Relaxed crystal structures

RbTmW2O8 (P-3m1), relaxed in HSE06:
{"group": "P-3m1", "cell": {"a": 5.967, "c": 7.854}, "sites": [["Rb", "1a", 0, 0, 0], ["Tm", "1b", 0, 0, 0.5], ["W", "2d", "1/3", "2/3", 0.258], ["O", "2d", "1/3", "2/3", 0.038], ["O", "6i", 0.1697, 0.8303, 0.3302]]}

RbTmW2O8 (C2/c), relaxed in HSE06:
{"group": "C2/c", "cell": {"a": 10.725, "b": 10.358, "c": 7.521, "beta": 130.8}, "sites": [["Rb", "4e", 0, 0.3015, 0.25], ["Tm", "4e", 0, 0.7258, 0.25], ["W", "8f", 0.1954, 0.0005, 0.7302], ["O", "8f", 0.3657, 0.9129, 0.7999], ["O", "8f", 0.0191, 0.8911, 0.4633], ["O", "8f", 0.2848, 0.1536, 0.8782], ["O", "8f", 0.1886, 0.929, 0.9381]]}

Mg3WO6 (R3), relaxed in HSE06:
{"group": "R3", "cell": {"a": 5.127, "c": 13.831}, "sites": [["Mg", "3a", 0, 0, 0], ["Mg", "3a", 0, 0, 0.2874], ["Mg", "3a", 0, 0, 0.5029], ["W", "3a", 0, 0, 0.7961], ["O", "9b", 0.0078, 0.2944, 0.8894], ["O", "9b", 0.0346, 0.7003, 0.3962]]}
